Relaxed structures from a DFT study of the aqueous cleavage of the Si-N bond of Si(CH3)2(NH2)-NHSiH3 (a cluster model of SiCN) by F⁻; 3 further explicit waters

They can include metastable forms and fragments. Learned potentials proposed many of the starting structures.

The reactants' complex (2 C, 1 F, 18 H, 2 N, 3 O and 2 Si atoms, charge -1, singlet), relaxed in B3LYP-D4 in a continuum of water:
28
pbc="F F F"
C -0.764 -1.521 1.691
Si 0.465 -0.169 1.319
C 2.155 -0.611 1.98
N -0.206 1.286 2.026
N 0.628 0.124 -0.379
Si 1.948 -0.197 -1.433
F -1.918 0.622 -1.742
O -1.771 -1.973 -1.914
O -2.561 1.878 0.495
O -0.834 2.084 -3.59
H -0.907 -1.644 2.778
H -0.415 -2.483 1.283
H -1.744 -1.295 1.241
H 2.094 -0.812 3.063
H 2.558 -1.516 1.495
H 2.876 0.209 1.829
H -0.522 1.208 2.994
H 0.364 2.129 1.946
H -0.251 0.35 -0.866
H 1.62 0.338 -2.78
H 2.259 -1.647 -1.589
H 3.2 0.447 -0.956
H -1.161 -2.222 -1.203
H -1.836 -0.981 -1.845
H -1.764 1.7 1.056
H -2.356 1.417 -0.357
H 0.079 1.768 -3.663
H -1.239 1.513 -2.878

The products' complex (2 C, 1 F, 18 H, 2 N, 3 O and 2 Si atoms, charge -1, singlet), relaxed in B3LYP-D4 in a continuum of water:
28
pbc="F F F"
C -1.14 0.321 -1.51
Si 0.69 0.051 -1.602
C 1.7 1.577 -1.906
N 1.233 -0.748 -0.197
N 0.377 1.061 2.203
Si 0.037 2.741 1.972
F 0.924 -0.886 -2.948
O -1.012 -3.606 -1.615
O -0.634 -2.776 0.795
O -1.862 -0.804 2.045
H -1.518 0.748 -2.453
H -1.667 -0.628 -1.323
H -1.387 1.017 -0.694
H 1.544 2.313 -1.101
H 2.775 1.335 -1.94
H 1.424 2.051 -2.861
H 0.784 0.542 1.411
H 2.231 -0.899 -0.055
H 0.872 0.806 3.06
H 1.23 3.608 1.747
H -0.664 3.247 3.179
H -0.841 2.876 0.784
H -0.88 -3.3 -0.642
H -1.924 -3.924 -1.657
H 0.673 -1.526 0.194
H -0.407 -3.506 1.389
H -1.396 -1.573 1.581
H -1.162 -0.12 2.144

An intermediate (2 C, 1 F, 18 H, 2 N, 3 O and 2 Si atoms, charge -1, singlet), relaxed in B3LYP-D4 in a continuum of water:
28
pbc="F F F"
C -0.808 1.86 -0.023
Si 0.392 0.52 -0.603
C 1.949 1.094 -1.503
N -0.088 -1.191 -0.649
N 1.172 0.297 1.102
Si 2.504 -0.7 1.531
F -0.568 0.572 -2.292
O -1.021 -0.559 2.697
O -3.147 -0.042 -2.076
O -2.587 -1.389 0.412
H -0.443 2.399 0.866
H -1.006 2.595 -0.818
H -1.775 1.404 0.246
H 1.765 1.464 -2.522
H 2.444 1.893 -0.925
H 2.672 0.262 -1.569
H -1.655 -1.364 0.007
H 0.463 -1.836 -0.085
H 1.254 1.21 1.556
H 2.713 -0.703 3.007
H 2.239 -2.101 1.104
H 3.819 -0.321 0.929
H -1.674 -0.868 2.038
H -2.197 0.209 -2.195
H -0.197 -1.582 -1.583
H -0.243 -0.276 2.141
H -2.834 -2.326 0.427
H -3.143 -0.521 -1.223

A reactant or product on its own (2 C, 12 H, 2 N and 2 Si atoms, singlet), relaxed in B3LYP-D4 in a continuum of water:
18
pbc="F F F"
C 0.897 -0.432 -1.919
Si -0.226 0.006 -0.495
C -1.504 1.267 -0.995
N -1.025 -1.435 0.025
N 0.718 0.642 0.831
Si 0.964 -0.075 2.375
H 0.323 -0.764 -2.8
H 1.501 0.442 -2.215
H 1.592 -1.239 -1.634
H -2.058 0.946 -1.892
H -2.231 1.432 -0.182
H -1.025 2.236 -1.218
H -0.502 -2.303 0.13
H -1.777 -1.39 0.711
H 1.195 1.532 0.678
H 1.566 -1.434 2.292
H 1.887 0.795 3.15
H -0.295 -0.225 3.157

A reactant or product on its own (2 C, 1 F, 8 H, 1 N and 1 Si atoms, singlet), relaxed in B3LYP-D4 in a continuum of water:
13
pbc="F F F"
C -0.658 -1.304 -0.917
Si 0.15 0.231 -0.267
C -0.747 1.092 1.106
N 1.756 -0.107 0.203
F 0.125 1.301 -1.53
H -0.791 -2.042 -0.109
H -0.045 -1.769 -1.707
H -1.649 -1.076 -1.341
H -0.875 0.417 1.968
H -1.744 1.422 0.775
H -0.187 1.979 1.446
H 2.355 -0.713 -0.355
H 2.307 0.57 0.727
